Relaxed structures from a DFT study of MoCl2 adsorbed on Mo(321)

They can include metastable forms and reference structures, such as a clean host or a free molecule. Learned potentials proposed many of the starting structures, and made any amorphous part.

A slab (Cl2Mo67), relaxed in rev-vdW-DF2 with the first 30 atoms held:
69
Lattice="9.9571 0 0 -1.9914 11.1768 0 0 0 22.5" pbc="T T F"
Mo 0 0 6
Mo 7.966 1.863 6
Mo 5.974 3.726 6
Mo 3.983 5.588 6
Mo 1.991 7.451 6
Mo 0 9.314 6
Mo 2.987 0.532 6.841
Mo 0.996 2.395 6.841
Mo 8.961 4.258 6.841
Mo 6.97 6.121 6.841
Mo 4.978 7.983 6.841
Mo 2.987 9.846 6.841
Mo 5.974 1.065 7.683
Mo 3.983 2.927 7.683
Mo 1.991 4.79 7.683
Mo 0 6.653 7.683
Mo 7.966 8.516 7.683
Mo 5.974 10.379 7.683
Mo 8.961 1.597 8.525
Mo 6.97 3.46 8.525
Mo 4.978 5.322 8.525
Mo 2.987 7.185 8.525
Mo 0.996 9.048 8.525
Mo -0.996 10.911 8.525
Mo 3.983 0.266 9.366
Mo 1.991 2.129 9.366
Mo 0 3.992 9.366
Mo 7.966 5.854 9.366
Mo 5.974 7.717 9.366
Mo 3.983 9.58 9.366
Mo 6.993 0.803 10.218
Mo 5.001 2.66 10.22
Mo 3.001 4.516 10.231
Mo 1.016 6.371 10.213
Mo -0.996 8.243 10.171
Mo 6.98 10.114 10.22
Mo 0.03 10.623 11.046
Mo 0.053 1.315 11.063
Mo 8.008 3.179 11.078
Mo 6.013 5.03 11.074
Mo 4.016 6.892 11.071
Mo 2.037 8.756 11.055
Mo 6.974 7.448 11.845
Mo 3.033 1.832 11.904
Mo 1.018 3.729 11.947
Mo -0.982 5.587 11.91
Mo 5.022 9.301 11.893
Mo 3.037 11.155 11.905
Mo -0.014 7.974 12.666
Mo 7.972 9.833 12.748
Mo 7.985 0.547 12.77
Mo 5.998 2.383 12.774
Mo 3.999 4.232 12.777
Mo 1.997 6.095 12.853
Mo 0.985 1.077 13.487
Mo 8.936 2.961 13.463
Mo 6.985 4.845 13.497
Mo 4.988 6.659 13.473
Mo 2.972 8.513 13.528
Mo 0.979 10.369 13.532
Mo 3.97 1.549 14.244
Mo 5.949 9.027 14.208
Mo 3.971 10.879 14.227
Mo 2.008 3.342 14.289
Mo 7.948 7.204 14.278
Mo 0.054 5.394 14.442
Mo 0.83 7.951 14.905
Cl 1.138 4.155 16.369
Cl -0.868 6.8 16.482

A slab (Cl2Mo67), relaxed in rev-vdW-DF2 with the first 30 atoms held:
69
Lattice="9.9571 0 0 -1.9914 11.1768 0 0 0 22.5" pbc="T T F"
Mo 0 0 6
Mo 7.966 1.863 6
Mo 5.974 3.726 6
Mo 3.983 5.588 6
Mo 1.991 7.451 6
Mo 0 9.314 6
Mo 2.987 0.532 6.841
Mo 0.996 2.395 6.841
Mo 8.961 4.258 6.841
Mo 6.97 6.121 6.841
Mo 4.978 7.983 6.841
Mo 2.987 9.846 6.841
Mo 5.974 1.065 7.683
Mo 3.983 2.927 7.683
Mo 1.991 4.79 7.683
Mo 0 6.653 7.683
Mo 7.966 8.516 7.683
Mo 5.974 10.379 7.683
Mo 8.961 1.597 8.525
Mo 6.97 3.46 8.525
Mo 4.978 5.322 8.525
Mo 2.987 7.185 8.525
Mo 0.996 9.048 8.525
Mo -0.996 10.911 8.525
Mo 3.983 0.266 9.366
Mo 1.991 2.129 9.366
Mo 0 3.992 9.366
Mo 7.966 5.854 9.366
Mo 5.974 7.717 9.366
Mo 3.983 9.58 9.366
Mo 6.976 0.788 10.175
Mo 4.991 2.662 10.229
Mo 3.01 4.525 10.217
Mo 1.017 6.38 10.218
Mo -0.971 8.238 10.218
Mo 6.987 10.106 10.215
Mo 0.039 1.314 11.07
Mo 8.005 3.167 11.057
Mo 6.026 5.039 11.068
Mo 4.026 6.894 11.069
Mo 2.032 8.76 11.076
Mo 0.035 10.621 11.069
Mo 3.031 1.839 11.896
Mo 1.041 3.694 11.919
Mo -0.953 5.555 11.921
Mo 7.01 7.436 11.914
Mo 5.008 9.3 11.916
Mo 2.996 11.173 11.86
Mo 7.957 0.538 12.703
Mo 5.977 2.392 12.728
Mo 3.987 4.268 12.782
Mo 2.01 6.11 12.771
Mo 0.024 7.966 12.771
Mo 8.012 9.808 12.816
Mo 0.986 1.057 13.534
Mo 6.938 4.82 13.475
Mo 4.944 6.661 13.487
Mo 2.985 8.562 13.486
Mo 1.01 10.381 13.488
Mo 8.938 2.929 13.608
Mo 3.993 1.546 14.22
Mo 2.004 3.443 14.233
Mo 0.006 5.309 14.23
Mo 7.932 7.175 14.246
Mo 6.026 9.01 14.3
Mo 3.97 10.959 14.292
Mo 8.828 0.414 14.934
Cl 8.347 2.548 16.047
Cl 5.206 10.141 16.395

A slab (Cl2Mo67), relaxed in rev-vdW-DF2 with the first 30 atoms held:
69
Lattice="9.9571 0 0 -1.9914 11.1768 0 0 0 22.5" pbc="T T F"
Mo 0 0 6
Mo 7.966 1.863 6
Mo 5.974 3.726 6
Mo 3.983 5.588 6
Mo 1.991 7.451 6
Mo 0 9.314 6
Mo 2.987 0.532 6.841
Mo 0.996 2.395 6.841
Mo 8.961 4.258 6.841
Mo 6.97 6.121 6.841
Mo 4.978 7.983 6.841
Mo 2.987 9.846 6.841
Mo 5.974 1.065 7.683
Mo 3.983 2.927 7.683
Mo 1.991 4.79 7.683
Mo 0 6.653 7.683
Mo 7.966 8.516 7.683
Mo 5.974 10.379 7.683
Mo 8.961 1.597 8.525
Mo 6.97 3.46 8.525
Mo 4.978 5.322 8.525
Mo 2.987 7.185 8.525
Mo 0.996 9.048 8.525
Mo -0.996 10.911 8.525
Mo 3.983 0.266 9.366
Mo 1.991 2.129 9.366
Mo 0 3.992 9.366
Mo 7.966 5.854 9.366
Mo 5.974 7.717 9.366
Mo 3.983 9.58 9.366
Mo 6.992 0.795 10.218
Mo 5.002 2.657 10.217
Mo 3.004 4.514 10.22
Mo 1.014 6.377 10.214
Mo -0.992 8.246 10.169
Mo 6.983 10.109 10.226
Mo 2.023 8.765 11.049
Mo 0.051 1.318 11.065
Mo 8.008 3.172 11.072
Mo 6.008 5.039 11.072
Mo 4.022 6.893 11.085
Mo 0.035 10.62 11.057
Mo 3.031 1.838 11.912
Mo 1.029 3.71 11.928
Mo -0.985 5.583 11.869
Mo 6.991 7.447 11.901
Mo 5.017 9.291 11.899
Mo 3.033 11.153 11.91
Mo -0.011 7.985 12.693
Mo 7.987 9.874 12.75
Mo 7.993 0.531 12.78
Mo 6.003 2.381 12.775
Mo 4.002 4.24 12.782
Mo 2.007 6.095 12.781
Mo 0.985 1.104 13.499
Mo 8.941 2.939 13.464
Mo 6.985 4.825 13.489
Mo 4.993 6.591 13.534
Mo 0.992 10.385 13.545
Mo 2.933 8.495 13.554
Mo 7.998 7.197 14.242
Mo 5.937 9.033 14.204
Mo 3.948 10.964 14.23
Mo 3.958 1.58 14.251
Mo 1.995 3.389 14.306
Mo 0.052 5.416 14.326
Mo 0.809 7.891 14.932
Cl 4.287 7.704 15.7
Cl 1.129 4.436 16.347

A slab (Cl2Mo67), relaxed in rev-vdW-DF2 with the first 30 atoms held:
69
Lattice="9.9571 0 0 -1.9914 11.1768 0 0 0 22.5" pbc="T T F"
Mo 0 0 6
Mo 7.966 1.863 6
Mo 5.974 3.726 6
Mo 3.983 5.588 6
Mo 1.991 7.451 6
Mo 0 9.314 6
Mo 2.987 0.532 6.841
Mo 0.996 2.395 6.841
Mo 8.961 4.258 6.841
Mo 6.97 6.121 6.841
Mo 4.978 7.983 6.841
Mo 2.987 9.846 6.841
Mo 5.974 1.065 7.683
Mo 3.983 2.927 7.683
Mo 1.991 4.79 7.683
Mo 0 6.653 7.683
Mo 7.966 8.516 7.683
Mo 5.974 10.379 7.683
Mo 8.961 1.597 8.525
Mo 6.97 3.46 8.525
Mo 4.978 5.322 8.525
Mo 2.987 7.185 8.525
Mo 0.996 9.048 8.525
Mo -0.996 10.911 8.525
Mo 3.983 0.266 9.366
Mo 1.991 2.129 9.366
Mo 0 3.992 9.366
Mo 7.966 5.854 9.366
Mo 5.974 7.717 9.366
Mo 3.983 9.58 9.366
Mo 6.994 0.795 10.22
Mo 5.001 2.656 10.219
Mo 3.01 4.511 10.212
Mo 1.002 6.379 10.182
Mo -0.987 8.251 10.223
Mo 6.99 10.111 10.226
Mo 4.035 6.883 11.048
Mo 0.037 1.31 11.069
Mo 8.009 3.167 11.075
Mo 6.009 5.042 11.078
Mo 2.027 8.764 11.055
Mo 0.043 10.619 11.064
Mo 3.023 1.845 11.919
Mo 1.027 3.711 11.915
Mo -0.986 5.582 11.853
Mo 7.02 7.445 11.918
Mo 5.019 9.282 11.914
Mo 3.025 11.16 11.9
Mo 1.991 6.118 12.688
Mo 7.988 0.502 12.78
Mo 6 2.379 12.773
Mo 4.034 4.23 12.824
Mo -0.005 7.963 12.756
Mo 7.969 9.872 12.795
Mo 0.96 1.076 13.493
Mo 8.967 2.951 13.492
Mo 7.022 4.791 13.469
Mo 2.941 8.517 13.474
Mo 0.961 10.4 13.487
Mo 4.99 6.633 13.56
Mo 3.954 1.55 14.248
Mo 8.018 7.15 14.218
Mo 3.93 10.88 14.215
Mo 2.032 3.428 14.311
Mo 0.06 5.344 14.301
Mo 5.895 9.03 14.263
Mo 2.862 5.913 14.934
Cl 4.79 7.253 16.055
Cl 1.251 4.581 16.442

A slab (Cl2Mo67), relaxed in rev-vdW-DF2 with the first 30 atoms held:
69
Lattice="9.9571 0 0 -1.9914 11.1768 0 0 0 22.5" pbc="T T F"
Mo 0 0 6
Mo 7.966 1.863 6
Mo 5.974 3.726 6
Mo 3.983 5.588 6
Mo 1.991 7.451 6
Mo 0 9.314 6
Mo 2.987 0.532 6.841
Mo 0.996 2.395 6.841
Mo 8.961 4.258 6.841
Mo 6.97 6.121 6.841
Mo 4.978 7.983 6.841
Mo 2.987 9.846 6.841
Mo 5.974 1.065 7.683
Mo 3.983 2.927 7.683
Mo 1.991 4.79 7.683
Mo 0 6.653 7.683
Mo 7.966 8.516 7.683
Mo 5.974 10.379 7.683
Mo 8.961 1.597 8.525
Mo 6.97 3.46 8.525
Mo 4.978 5.322 8.525
Mo 2.987 7.185 8.525
Mo 0.996 9.048 8.525
Mo -0.996 10.911 8.525
Mo 3.983 0.266 9.366
Mo 1.991 2.129 9.366
Mo 0 3.992 9.366
Mo 7.966 5.854 9.366
Mo 5.974 7.717 9.366
Mo 3.983 9.58 9.366
Mo 6.984 0.8 10.218
Mo 4.998 2.667 10.218
Mo 3.005 4.518 10.224
Mo 1.018 6.379 10.21
Mo -0.991 8.246 10.171
Mo 6.974 10.107 10.232
Mo 0.025 10.624 11.05
Mo 0.048 1.31 11.062
Mo 8.003 3.173 11.073
Mo 6.013 5.029 11.072
Mo 4.029 6.9 11.076
Mo 2.033 8.765 11.056
Mo 3.022 1.842 11.905
Mo 1.022 3.716 11.929
Mo -0.977 5.589 11.884
Mo 6.997 7.444 11.886
Mo 5.008 9.318 11.915
Mo 3 11.174 11.863
Mo -0.009 7.994 12.696
Mo 7.955 0.544 12.767
Mo 5.981 2.359 12.773
Mo 3.989 4.228 12.782
Mo 2.028 6.088 12.793
Mo 7.946 9.834 12.766
Mo 0.977 1.1 13.484
Mo 8.922 2.942 13.451
Mo 6.976 4.821 13.489
Mo 4.991 6.67 13.484
Mo 2.953 8.515 13.516
Mo 0.99 10.398 13.522
Mo 3.981 1.535 14.25
Mo 1.976 3.377 14.299
Mo 0.064 5.443 14.334
Mo 7.963 7.184 14.265
Mo 5.986 8.985 14.28
Mo 3.958 10.923 14.314
Mo 0.891 7.873 14.913
Cl 1.067 4.374 16.341
Cl 5.203 10.177 16.291
